Relaxed structures from a DFT study of interstitial H in amorphous Ga-Zn oxide (Ga:Zn = 5:1)

They can include metastable forms and reference structures, such as a clean host or a free molecule. Learned potentials proposed many of the starting structures, and made any amorphous part.

A periodic cell (Ga60HO102Zn12, charge +1), relaxed in r2SCAN:
175
Lattice="12.803 0 0 0 12.803 0 0 0 12.803" pbc="T T T"
O 7.684 9.312 0.02
O 2.375 8.175 0.13
O 0.281 1.961 0.179
O 10.107 1.478 0.339
Ga 9.488 3.195 0.325
Ga 2.372 9.974 0.268
Ga 3.92 7.237 0.394
O 5.368 0.252 0.569
O 7.591 6.364 0.581
O 9.073 11.806 0.569
Ga 2.087 2.121 0.769
O 10.983 4.257 0.823
O 10.525 9.37 0.824
H 12.323 0.527 0.901
O 12.611 7.259 0.875
O 5.518 4.246 1.049
Ga 7.166 12.507 0.951
Ga 5.87 2.174 1.179
Ga 7.036 7.992 1.174
O 12.03 12.445 1.259
O 2.324 0.328 1.399
O 3.833 10.523 1.42
O 1.033 10.517 1.496
O 8.296 3.648 1.641
Zn 1.142 5.947 1.557
O 5.232 8.045 1.616
Ga 8.782 10.19 1.638
Ga 4.035 12.36 1.603
Ga 10.172 0.012 1.709
Ga 7.051 5.044 1.72
O 3.091 6.123 1.827
O 7.364 1.31 2.013
Ga 11.442 8.151 1.955
O 4.379 2.237 2.229
O 1.895 3.307 2.171
Zn 3.795 4.158 2.215
O 7.061 11.193 2.25
Ga 0.889 12.307 2.323
Ga 10.94 5.067 2.516
O 8.162 8.651 2.536
O 10.312 6.832 2.721
Ga 4.465 9.276 2.799
O 9.926 11.149 2.818
O 12.715 5.274 2.915
Ga 8.661 2.419 3.049
Ga 1.24 9.552 3.132
O 0.166 1.063 3.22
O 10.029 1.107 3.165
O 7.372 5.859 3.278
O 2.78 8.601 3.33
O 4.664 12.579 3.321
O 12.49 8.658 3.403
O 10.113 3.87 3.577
Ga 3.413 6.637 3.638
Ga 1.28 2.495 3.697
Ga 9.01 7.611 3.83
Ga 4.408 1.49 3.912
O 4.351 4.984 3.898
O 1.265 11.305 3.88
Ga 6.256 11.619 3.889
O 4.914 7.646 4.239
O 5.196 10.127 4.295
Ga 11.388 0.876 4.465
O 2.836 2.166 4.638
Ga 6.353 6.518 4.595
Ga 9.775 10.672 4.568
Ga 0.328 5.206 4.689
O 1.946 6.129 4.718
O 8.222 2.688 4.828
O 10.153 8.859 4.856
O 5.453 2.53 5.005
O 0.494 3.423 5.09
O 6.567 0.093 5.183
O 7.857 7.44 5.233
O 8 10.72 5.202
Zn 11.949 8.044 5.272
O 10.799 11.997 5.346
Ga 9.808 3.563 5.366
Ga 4.734 4.18 5.512
Ga 1.445 12.213 5.452
O 0.055 0.612 5.717
O 10.948 2.172 5.754
O 11.979 6.102 5.772
Ga 4.55 9.022 5.761
O 3.063 0.046 5.884
Ga 6.982 1.84 5.916
O 5.817 5.569 6.085
O 0.927 8.44 6.17
Zn 7.822 9.025 6.238
Ga 2.074 6.979 6.337
Ga 3.053 1.971 6.563
Ga 12.646 2.382 6.634
O 9.668 4.821 6.641
O 3.785 7.503 6.579
O 3.352 10.225 6.619
Ga 7.37 11.885 6.604
O 3.57 3.782 6.874
O 0.674 11.242 6.859
Ga 11.778 12.091 6.92
O 5.968 8.651 7.033
O 8.101 0.691 7.123
Ga 1.678 9.75 7.224
Ga 4.001 12.065 7.247
O 6.656 3.081 7.344
O 5.694 11.397 7.38
O 1.48 1.81 7.538
Ga 11.326 5.362 7.471
Ga 5.457 6.775 7.495
O 4.409 1.203 7.636
Zn 8.047 4.457 7.755
O 12.277 3.759 7.85
O 1.713 6.071 7.865
O 7.939 10.426 7.857
O 7.171 6.146 8.226
O 10.864 11.026 8.246
O 12.039 0.626 8.265
O 11.946 7.031 8.354
Zn 3.158 4.807 8.481
O 9.487 8.227 8.53
Ga 6.144 9.979 8.539
Ga 5.504 2.342 8.586
Ga 1.23 0.329 8.791
Ga 8.395 1.299 8.837
O 9.071 2.978 8.816
O 2.829 11.942 8.752
O 4.4 6.309 8.947
Ga 0.846 7.246 8.945
Ga 9.446 10.046 8.852
O 1.425 9.068 8.954
O 10.366 5.333 9.232
Ga 7.94 7.415 9.221
Zn 0.431 3.139 9.417
O 6.685 1.27 9.556
Ga 11.31 12.271 9.602
Ga 10.611 7.11 9.695
O 6.589 8.539 9.659
O 0.353 11.761 9.765
O 9.506 0.238 9.861
O 4.513 3.233 9.899
O 2.024 4.121 9.959
Ga 10.098 3.751 10.085
O 5.395 10.73 10.132
O 1.437 1.534 10.189
Ga 1.215 10.301 10.338
Ga 3.869 11.711 10.306
Ga 3.085 2.222 10.591
Ga 5.071 6.552 10.607
O 1.1 6.845 10.734
O 9.215 10.307 10.663
O 4.214 0.619 10.814
O 8.842 7.081 10.796
O 11.687 3.069 10.915
O 6.223 5.185 11.013
Ga 6.011 0.874 11.243
O 11.272 7.951 11.155
Ga 2.03 5.32 11.314
Zn 6.259 9.432 11.414
O 2.691 10.795 11.396
Ga 9.088 12.022 11.416
O 11.14 12.151 11.509
O 9.022 3.958 11.565
Zn 7.983 5.585 11.647
Zn 11.583 1.226 11.809
O 5.083 7.9 11.826
O 7.325 12.53 11.846
Ga 5.075 3.976 11.851
O 3.767 5.648 11.862
Zn 9.497 8.702 11.869
O 0.387 9.686 11.86
Ga 0.13 7.839 11.989
O 6.171 2.465 12.169
O 3.26 2.849 12.341
Ga 12.418 3.666 12.639
O 0.941 4.87 12.696
Zn 11.823 10.719 12.789

A periodic cell (Ga60HO102Zn12, charge +1), relaxed in HSE06:
175
Lattice="12.803 0 0 0 12.803 0 0 0 12.803" pbc="T T T"
O 7.683 9.303 0.018
O 2.393 8.191 0.132
O 0.279 1.965 0.184
O 10.106 1.488 0.346
Ga 9.492 3.204 0.334
Ga 2.388 9.98 0.275
Ga 3.923 7.242 0.395
O 5.374 0.245 0.585
O 7.575 6.357 0.585
O 9.077 11.81 0.567
Ga 2.082 2.118 0.769
O 10.988 4.256 0.834
O 10.529 9.373 0.83
H 12.327 0.538 0.912
O 12.615 7.268 0.869
O 5.517 4.229 1.042
Ga 7.171 12.507 0.954
Ga 5.873 2.16 1.179
Ga 7.042 7.989 1.177
O 12.035 12.458 1.262
O 2.33 0.333 1.406
O 3.839 10.532 1.427
O 1.047 10.528 1.492
O 8.294 3.641 1.645
Zn 1.141 5.949 1.551
O 5.237 8.06 1.607
Ga 8.788 10.194 1.634
Ga 4.039 12.366 1.615
Ga 10.174 0.018 1.707
Ga 7.043 5.031 1.715
O 3.095 6.132 1.831
O 7.372 1.31 2.006
Ga 11.449 8.155 1.952
O 4.397 2.232 2.241
O 1.907 3.293 2.175
Zn 3.802 4.154 2.218
O 7.07 11.2 2.256
Ga 0.894 12.312 2.322
Ga 10.943 5.072 2.523
O 8.175 8.652 2.525
O 10.321 6.84 2.725
Ga 4.464 9.272 2.799
O 9.919 11.159 2.817
O 12.715 5.278 2.92
Ga 8.664 2.415 3.049
Ga 1.246 9.562 3.125
O 0.176 1.061 3.23
O 10.042 1.115 3.159
O 7.334 5.838 3.272
O 2.781 8.612 3.33
O 4.664 12.581 3.332
O 12.501 8.665 3.393
O 10.104 3.883 3.577
Ga 3.413 6.634 3.64
Ga 1.294 2.488 3.701
Ga 9.033 7.644 3.83
Ga 4.417 1.493 3.919
O 4.318 4.973 3.912
O 1.263 11.311 3.876
Ga 6.251 11.621 3.886
O 4.91 7.643 4.232
O 5.202 10.121 4.292
Ga 11.395 0.88 4.465
O 2.841 2.146 4.645
Ga 6.356 6.526 4.592
Ga 9.779 10.688 4.566
Ga 0.337 5.21 4.69
O 1.941 6.152 4.721
O 8.232 2.674 4.828
O 10.166 8.877 4.843
O 5.458 2.53 5.012
O 0.513 3.43 5.084
O 6.58 0.09 5.178
O 7.864 7.447 5.209
O 8.016 10.725 5.213
Zn 11.962 8.046 5.266
O 10.805 12.006 5.344
Ga 9.811 3.562 5.361
Ga 1.439 12.215 5.45
Ga 4.737 4.179 5.516
O 0.055 0.614 5.719
O 10.966 2.185 5.739
O 11.984 6.1 5.77
Ga 4.548 9.027 5.762
O 3.053 0.037 5.896
Ga 6.988 1.838 5.917
O 5.81 5.578 6.076
O 0.929 8.448 6.184
Zn 7.804 9.03 6.224
Ga 2.079 6.997 6.337
Ga 3.054 1.965 6.569
Ga 12.659 2.392 6.621
O 9.676 4.804 6.645
O 3.792 7.508 6.571
O 3.35 10.221 6.628
Ga 7.369 11.886 6.605
O 0.667 11.24 6.848
O 3.577 3.772 6.875
Ga 11.779 12.094 6.92
O 5.967 8.654 7.027
O 8.092 0.69 7.13
Ga 1.674 9.76 7.231
O 6.658 3.071 7.349
Ga 3.996 12.062 7.251
O 5.691 11.397 7.375
O 1.477 1.802 7.532
Ga 11.331 5.356 7.469
Ga 5.458 6.778 7.491
O 4.407 1.197 7.636
O 12.29 3.76 7.84
Zn 8.049 4.454 7.76
O 1.716 6.098 7.864
O 7.935 10.435 7.861
O 7.171 6.152 8.218
O 10.856 11.029 8.242
O 12.04 0.615 8.269
O 11.942 7.021 8.361
Zn 3.142 4.815 8.469
O 9.485 8.232 8.535
Ga 6.146 9.988 8.537
Ga 5.503 2.332 8.585
Ga 1.225 0.328 8.792
Ga 8.393 1.298 8.84
O 9.061 2.977 8.843
Ga 9.441 10.049 8.848
O 2.827 11.947 8.754
O 4.407 6.303 8.942
Ga 0.839 7.255 8.947
O 1.415 9.075 8.956
O 10.376 5.325 9.233
Ga 7.934 7.421 9.211
Zn 0.437 3.143 9.416
O 6.684 1.265 9.556
O 6.602 8.556 9.646
Ga 11.306 12.264 9.598
Ga 10.599 7.102 9.689
O 0.351 11.758 9.761
O 9.501 0.234 9.859
O 4.512 3.205 9.907
O 2.02 4.136 9.955
Ga 10.095 3.756 10.097
O 5.377 10.717 10.125
O 1.449 1.537 10.178
Ga 1.204 10.3 10.345
Ga 3.86 11.699 10.306
Ga 3.097 2.195 10.598
Ga 5.046 6.519 10.612
O 1.089 6.853 10.735
O 9.226 10.312 10.658
O 4.22 0.597 10.825
O 8.827 7.071 10.78
O 11.684 3.075 10.922
O 6.205 5.166 11.019
Ga 6.016 0.866 11.239
O 11.248 7.928 11.157
Ga 2.017 5.326 11.311
Zn 6.245 9.41 11.405
O 2.678 10.793 11.397
Ga 9.085 12.02 11.411
O 11.138 12.159 11.501
O 9.032 3.971 11.579
Zn 7.966 5.586 11.647
Zn 11.574 1.231 11.82
O 5.084 7.873 11.817
O 0.365 9.677 11.849
Ga 5.068 3.954 11.854
O 3.751 5.643 11.864
Zn 9.483 8.698 11.859
O 7.325 12.528 11.852
Ga 0.102 7.838 11.979
O 6.162 2.448 12.172
O 3.258 2.834 12.34
Ga 12.415 3.665 12.641
O 0.935 4.867 12.691
Zn 11.816 10.725 12.782

A periodic cell (Ga60HO102Zn12, charge -1), relaxed in r2SCAN:
175
Lattice="12.803 0 0 0 12.803 0 0 0 12.803" pbc="T T T"
O 0.39 2.099 0.091
O 7.969 9.225 0.098
Zn 11.873 10.646 0.155
Ga 9.539 3.152 0.282
Ga 3.948 7.23 0.305
Ga 2.487 9.997 0.289
O 10.102 1.437 0.412
O 7.618 6.325 0.518
O 5.327 0.248 0.575
O 9.033 11.752 0.622
Ga 2.13 2.176 0.762
O 11.021 4.244 0.787
O 10.608 9.307 0.95
Ga 7.117 12.391 0.916
O 5.52 4.226 0.973
O 0.042 7.301 1.019
Ga 5.863 2.11 1.135
Ga 7.071 7.979 1.094
O 11.92 12.277 1.307
O 2.28 0.369 1.373
O 1.042 10.493 1.395
O 5.255 8.111 1.46
O 8.29 3.566 1.559
Ga 7.077 4.985 1.634
Zn 1.196 5.779 1.58
Ga 8.816 10.063 1.643
O 3.783 10.528 1.55
Ga 3.975 12.358 1.592
O 3.138 6.133 1.76
Ga 10.15 12.711 1.788
O 7.303 1.239 2.018
Ga 11.555 8.108 2.017
O 1.9 3.396 2.139
O 4.344 2.254 2.163
Zn 3.849 4.193 2.156
O 6.937 11.128 2.25
Ga 0.748 12.395 2.216
Ga 10.977 5.019 2.488
O 8.101 8.566 2.601
O 10.38 6.796 2.725
Ga 4.535 9.161 2.844
O 9.77 11.09 2.907
Ga 8.604 2.355 2.987
O 12.734 5.25 2.964
Ga 1.287 9.614 3.066
O 9.962 1.061 3.197
O 0.095 1.172 3.166
O 7.33 5.607 3.271
O 2.781 8.59 3.288
O 4.545 12.621 3.337
O 10.107 3.839 3.52
O 12.55 8.722 3.456
Ga 3.415 6.627 3.599
Ga 1.218 2.588 3.652
Ga 9.087 7.598 3.819
O 1.221 11.394 3.776
Ga 6.117 11.684 3.808
Ga 4.314 1.553 3.857
O 4.223 4.917 3.91
O 4.983 7.566 3.998
O 5.201 10.124 4.32
Ga 11.362 0.934 4.444
Ga 6.392 6.501 4.496
O 2.76 2.199 4.598
O 1.94 6.237 4.735
Ga 9.781 10.651 4.66
O 8.168 2.711 4.761
Ga 0.336 5.291 4.751
O 10.195 8.817 4.861
O 5.411 2.485 4.989
O 6.737 0.039 5.063
O 0.48 3.498 5.089
O 7.924 7.302 5.18
Ga 9.742 3.586 5.3
Zn 11.993 8.105 5.287
O 10.812 12.039 5.318
Ga 1.374 12.261 5.379
Ga 4.755 4.173 5.503
O 8.213 10.547 5.619
O 0.033 0.704 5.681
O 10.905 2.226 5.737
O 11.948 6.168 5.814
O 2.984 0.088 5.869
Ga 6.974 1.834 5.868
O 5.801 5.606 6.018
Ga 4.678 9.356 5.966
O 0.895 8.509 6.239
Ga 2.177 7.171 6.299
O 3.908 7.68 6.445
Zn 8.16 8.744 6.391
Ga 3.006 1.981 6.528
Ga 12.615 2.454 6.601
O 9.597 4.833 6.588
O 3.217 10.316 6.644
Ga 7.357 11.874 6.611
O 3.563 3.78 6.844
O 0.564 11.301 6.779
Ga 11.7 12.174 6.935
O 5.561 11.237 7.007
O 8.032 0.749 7.078
O 6.12 8.671 7.067
Ga 3.932 12.097 7.243
O 6.593 3.135 7.283
Ga 1.566 9.871 7.279
Ga 11.23 5.383 7.443
Ga 5.494 6.829 7.413
O 1.44 1.905 7.52
O 4.404 1.198 7.581
O 12.257 3.841 7.801
Zn 8.008 4.48 7.767
O 1.729 6.236 7.799
O 9.116 8.56 8.114
O 7.162 6.216 8.232
O 10.777 11.152 8.246
O 11.999 0.717 8.261
O 7.72 11.063 8.335
Zn 3.091 4.865 8.375
Ga 5.49 2.349 8.54
O 11.818 7.048 8.504
Ga 6.134 10.061 8.508
O 2.684 12.074 8.685
Ga 1.144 0.419 8.763
Ga 8.348 1.22 8.831
O 8.986 2.926 8.797
O 4.405 6.307 8.832
Ga 0.785 7.32 8.911
Ga 9.285 10.258 8.855
O 1.313 9.147 8.972
O 10.222 5.251 9.146
Ga 7.907 7.585 9.145
Zn 0.394 3.191 9.397
O 6.624 1.224 9.506
O 6.653 8.74 9.748
O 4.855 10.554 9.699
O 0.286 11.82 9.736
Ga 11.271 12.367 9.66
O 9.482 0.259 9.908
O 4.511 3.209 9.87
O 2.022 4.162 9.856
Ga 10.071 3.651 10.039
Ga 10.674 6.806 9.973
O 1.427 1.581 10.172
Ga 3.665 11.745 10.262
Ga 1.044 10.339 10.39
Ga 5.075 6.435 10.504
Ga 3.083 2.214 10.555
O 8.892 7.122 10.624
O 1.12 6.866 10.675
O 9.387 10.277 10.693
O 4.185 0.594 10.802
O 11.732 3.281 10.784
O 6.255 5.098 10.928
Ga 5.997 0.822 11.213
Ga 2.035 5.327 11.233
Zn 5.823 9.553 11.366
O 2.501 10.905 11.44
O 9.054 3.974 11.546
O 11.251 7.482 11.521
Ga 9.14 11.989 11.479
Zn 7.996 5.609 11.551
O 11.142 12.12 11.554
O 5.133 7.754 11.727
O 0.122 9.575 11.732
Ga 5.078 3.928 11.811
O 3.775 5.59 11.779
O 7.369 12.575 11.839
Zn 9.596 8.673 11.908
O 6.167 2.417 12.129
Ga 0.237 7.762 12.074
O 3.286 2.866 12.296
H 5.514 10.667 12.38
Zn 11.859 0.828 12.508
Ga 12.404 3.709 12.474
O 0.928 4.931 12.616
O 2.435 8.224 12.759

A periodic cell (Ga60HO102Zn12, charge -1), relaxed in HSE06:
175
Lattice="12.803 0 0 0 12.803 0 0 0 12.803" pbc="T T T"
O 0.39 2.098 0.084
O 7.971 9.224 0.108
Zn 11.862 10.654 0.155
Ga 9.546 3.161 0.29
Ga 3.95 7.236 0.306
Ga 2.492 10 0.297
O 10.1 1.446 0.418
O 7.6 6.32 0.533
O 5.332 0.24 0.596
O 9.036 11.757 0.626
Ga 2.121 2.164 0.76
O 11.03 4.241 0.795
Ga 7.123 12.396 0.928
O 5.517 4.21 0.966
O 0.019 7.298 0.991
O 10.61 9.312 0.957
Ga 5.863 2.098 1.137
Ga 7.075 7.981 1.101
O 11.924 12.281 1.312
O 2.284 0.365 1.381
O 5.26 8.129 1.445
O 1.054 10.501 1.406
O 8.294 3.562 1.561
Ga 7.069 4.969 1.636
Zn 1.194 5.8 1.562
Ga 8.822 10.067 1.641
O 3.785 10.531 1.556
Ga 3.979 12.357 1.606
O 3.141 6.135 1.758
Ga 10.153 12.712 1.79
O 7.313 1.244 2.013
Ga 11.56 8.112 2.012
O 1.911 3.371 2.142
O 4.365 2.248 2.182
Zn 3.85 4.182 2.156
Ga 0.753 12.389 2.222
O 6.946 11.136 2.259
Ga 10.988 5.025 2.493
O 8.116 8.563 2.596
O 10.39 6.803 2.729
Ga 4.533 9.149 2.847
O 9.767 11.097 2.909
Ga 8.609 2.353 2.986
O 12.742 5.261 2.961
Ga 1.295 9.62 3.071
O 9.977 1.069 3.191
O 0.108 1.162 3.18
O 7.278 5.534 3.29
O 2.783 8.593 3.291
O 4.547 12.618 3.349
O 12.564 8.715 3.443
O 10.104 3.856 3.519
Ga 3.417 6.615 3.596
Ga 1.238 2.573 3.657
Ga 9.114 7.63 3.822
O 1.218 11.394 3.785
Ga 6.112 11.675 3.812
Ga 4.328 1.55 3.868
O 4.177 4.895 3.922
O 4.99 7.539 3.96
O 5.204 10.109 4.323
Ga 11.369 0.938 4.445
Ga 6.399 6.497 4.492
O 2.769 2.174 4.609
Ga 0.353 5.295 4.744
O 1.941 6.259 4.739
Ga 9.784 10.667 4.662
O 8.185 2.692 4.762
O 10.21 8.836 4.854
O 5.418 2.485 5
O 6.735 0.032 5.065
O 0.503 3.503 5.077
O 7.933 7.306 5.155
Ga 9.748 3.586 5.293
Zn 12.007 8.103 5.279
O 10.813 12.05 5.324
Ga 1.368 12.265 5.385
Ga 4.75 4.17 5.502
O 8.224 10.552 5.624
O 0.031 0.705 5.686
O 10.926 2.242 5.722
O 11.957 6.162 5.804
O 2.975 0.077 5.888
Ga 6.98 1.833 5.87
O 5.785 5.613 6.009
Ga 4.683 9.391 5.989
O 0.901 8.526 6.238
Ga 2.19 7.204 6.29
O 3.923 7.702 6.425
Zn 8.151 8.742 6.385
Ga 3.01 1.971 6.538
Ga 12.633 2.466 6.585
O 9.607 4.821 6.589
Ga 7.352 11.873 6.606
O 3.208 10.318 6.671
O 3.572 3.768 6.849
O 0.555 11.306 6.78
Ga 11.699 12.181 6.94
O 5.55 11.225 6.994
O 8.021 0.745 7.083
O 6.125 8.672 7.071
O 6.601 3.123 7.293
Ga 1.553 9.882 7.29
Ga 3.922 12.092 7.259
Ga 11.24 5.376 7.434
Ga 5.492 6.834 7.405
O 1.438 1.896 7.515
O 4.406 1.189 7.587
O 12.274 3.845 7.786
Zn 8.013 4.478 7.769
O 1.743 6.279 7.791
O 9.106 8.568 8.115
O 7.161 6.222 8.221
O 10.771 11.154 8.246
O 11.998 0.707 8.272
O 7.711 11.063 8.325
Zn 3.074 4.878 8.357
Ga 5.491 2.34 8.542
O 11.816 7.045 8.495
Ga 6.137 10.059 8.505
O 2.681 12.085 8.703
Ga 1.138 0.422 8.77
Ga 8.347 1.224 8.831
O 8.985 2.926 8.82
O 4.412 6.305 8.824
Ga 9.276 10.266 8.849
Ga 0.778 7.329 8.909
O 1.29 9.157 8.975
O 10.244 5.242 9.144
Ga 7.896 7.59 9.137
Zn 0.401 3.201 9.398
O 6.627 1.225 9.511
O 6.664 8.755 9.747
O 4.827 10.536 9.659
O 0.282 11.825 9.747
Ga 11.265 12.361 9.661
O 2.011 4.196 9.842
O 9.474 0.251 9.903
O 4.51 3.182 9.882
Ga 10.66 6.812 9.948
Ga 10.074 3.657 10.05
O 1.445 1.593 10.162
Ga 3.666 11.726 10.269
Ga 1.039 10.345 10.396
Ga 5.052 6.409 10.506
Ga 3.105 2.175 10.57
O 8.881 7.109 10.606
O 1.103 6.878 10.676
O 9.379 10.287 10.684
O 4.202 0.566 10.811
O 11.734 3.286 10.788
O 6.241 5.09 10.936
Ga 6.01 0.817 11.213
Ga 2.024 5.338 11.227
Zn 5.785 9.539 11.349
O 2.499 10.896 11.441
O 11.23 7.513 11.484
Ga 9.136 11.991 11.479
O 9.067 3.987 11.557
Zn 7.982 5.609 11.559
O 11.132 12.126 11.552
O 5.12 7.736 11.714
O 0.125 9.585 11.742
Ga 5.073 3.912 11.814
O 3.762 5.582 11.776
Zn 9.575 8.681 11.889
O 7.369 12.568 11.851
O 6.16 2.404 12.134
Ga 0.201 7.772 12.055
O 3.288 2.841 12.3
H 5.462 10.693 12.334
Zn 11.846 0.83 12.52
Ga 12.407 3.707 12.475
O 0.93 4.925 12.61
O 2.445 8.231 12.773

A periodic cell (Ga60HO102Zn12, charge -1), relaxed in r2SCAN:
175
Lattice="12.803 0 0 0 12.803 0 0 0 12.803" pbc="T T T"
O 7.667 9.311 0.037
O 0.31 2.11 0.12
O 2.391 8.227 0.116
Zn 11.821 10.631 0.089
Ga 9.522 3.151 0.276
Ga 2.394 10.014 0.268
O 10.07 1.426 0.429
Ga 3.922 7.294 0.386
O 5.326 0.209 0.594
Ga 2.153 1.976 0.631
O 7.611 6.339 0.593
O 9.018 11.764 0.611
O 10.974 4.274 0.753
O 10.462 9.286 0.835
O 12.612 7.289 0.857
Ga 7.133 12.456 0.95
O 5.534 4.31 1.121
Ga 6.998 7.966 1.133
Ga 5.875 2.095 1.166
O 11.922 12.233 1.276
O 3.853 10.529 1.427
Zn 1.141 5.971 1.536
O 1.05 10.477 1.487
O 8.309 3.603 1.604
O 5.215 8.036 1.637
Ga 8.733 10.13 1.656
Ga 3.962 12.376 1.671
Ga 7.111 5.023 1.757
O 3.074 6.149 1.827
Ga 10.174 12.692 1.788
O 2.28 0.328 1.904
O 7.348 1.257 2.014
O 1.931 3.214 2.049
Ga 11.41 8.099 1.957
O 4.396 2.237 2.189
Zn 3.743 4.139 2.191
O 7.027 11.136 2.255
Ga 0.69 12.29 2.33
Ga 10.964 5.013 2.463
O 8.116 8.579 2.537
O 10.303 6.768 2.724
Ga 4.457 9.29 2.804
O 12.73 5.261 2.883
O 9.872 11.038 2.865
Ga 8.667 2.35 2.992
Ga 1.214 9.536 3.117
O 9.931 0.978 3.24
O 0 1.071 3.233
O 7.44 5.827 3.327
O 4.724 12.582 3.343
O 2.778 8.62 3.362
O 12.487 8.59 3.386
O 10.169 3.782 3.51
Ga 1.258 2.419 3.567
Ga 3.422 6.637 3.623
Ga 8.976 7.536 3.82
Ga 4.387 1.49 3.869
O 4.376 4.988 3.855
O 1.022 11.243 3.909
Ga 6.273 11.606 3.897
O 4.925 7.639 4.229
O 5.183 10.129 4.311
Ga 11.33 0.851 4.503
O 2.811 2.15 4.57
Ga 6.351 6.505 4.594
Ga 9.769 10.609 4.617
Ga 0.353 5.164 4.655
O 1.959 6.113 4.704
O 8.216 2.702 4.759
O 5.463 2.529 4.936
O 10.145 8.791 4.866
O 0.493 3.374 5.002
O 6.637 0.087 5.165
Zn 11.96 8.013 5.246
O 7.986 10.681 5.224
Ga 9.805 3.555 5.3
O 7.843 7.426 5.253
O 10.749 11.954 5.419
Ga 1.369 12.176 5.432
Ga 4.739 4.17 5.466
O 12.802 0.583 5.742
O 12.011 6.081 5.737
O 10.92 2.173 5.77
Ga 4.548 9.022 5.76
O 2.996 12.8 5.827
Ga 7 1.84 5.856
O 5.803 5.562 6.08
O 0.932 8.419 6.167
Ga 2.084 6.956 6.328
Zn 7.821 9.006 6.262
Ga 3.038 1.966 6.481
O 9.661 4.845 6.538
Ga 12.654 2.396 6.59
O 3.794 7.498 6.556
O 3.346 10.209 6.639
Ga 7.391 11.891 6.608
O 3.529 3.788 6.774
O 0.646 11.221 6.883
O 5.966 8.659 7.035
Ga 11.762 12.093 6.98
O 8.136 0.696 7.107
Ga 1.661 9.739 7.222
Ga 3.982 12.064 7.194
O 6.695 3.09 7.259
O 5.69 11.397 7.343
O 4.474 1.173 7.437
Ga 11.309 5.365 7.414
O 1.485 1.812 7.467
Ga 5.464 6.783 7.489
Zn 8.082 4.476 7.716
O 12.292 3.796 7.782
O 1.775 6.07 7.87
O 7.946 10.456 7.875
O 7.186 6.164 8.206
O 12.044 0.659 8.291
O 11.981 6.994 8.353
O 10.893 11.055 8.352
Ga 5.517 2.31 8.456
Zn 3.268 4.75 8.487
O 9.491 8.277 8.547
Ga 6.139 10.008 8.531
O 2.851 12.005 8.738
Ga 1.252 0.407 8.801
Ga 8.455 1.322 8.81
O 9.123 3.002 8.764
Ga 0.888 7.23 8.944
Ga 9.441 10.101 8.904
O 4.425 6.367 8.959
O 1.408 9.091 8.96
O 10.202 5.408 9.098
Ga 7.946 7.428 9.219
Zn 0.434 3.248 9.413
O 6.732 1.339 9.5
O 4.44 3.274 9.562
Ga 10.617 7.127 9.649
O 6.605 8.574 9.644
Ga 11.339 12.368 9.684
O 0.395 11.859 9.828
O 9.5 0.241 9.872
O 2.03 4.226 9.941
Ga 10.118 3.827 10.038
O 1.511 1.662 10.117
O 5.39 10.771 10.117
Ga 1.209 10.346 10.339
Ga 3.878 11.796 10.306
Ga 3.15 2.353 10.562
Ga 5.084 6.612 10.623
O 4.308 0.72 10.698
O 1.129 6.884 10.731
O 9.132 10.312 10.703
O 11.76 3.412 10.775
O 8.807 7.079 10.808
O 6.181 5.187 11.046
O 11.254 7.926 11.138
Ga 6.08 0.958 11.186
Ga 2.074 5.347 11.342
Zn 6.298 9.502 11.391
O 2.705 10.839 11.388
O 9.013 3.927 11.524
Ga 9.112 12.045 11.46
O 11.11 12.084 11.549
Zn 7.974 5.555 11.643
O 0.362 9.692 11.829
O 7.331 12.581 11.847
O 3.766 5.843 11.878
O 5.185 7.954 11.86
Zn 9.483 8.687 11.868
Ga 5.08 4.084 12.047
Ga 0.125 7.846 11.961
O 6.186 2.504 12.191
O 3.401 3.218 12.21
H 2.631 0.892 12.411
Zn 11.842 0.813 12.523
Ga 12.415 3.74 12.498
O 0.925 4.961 12.679
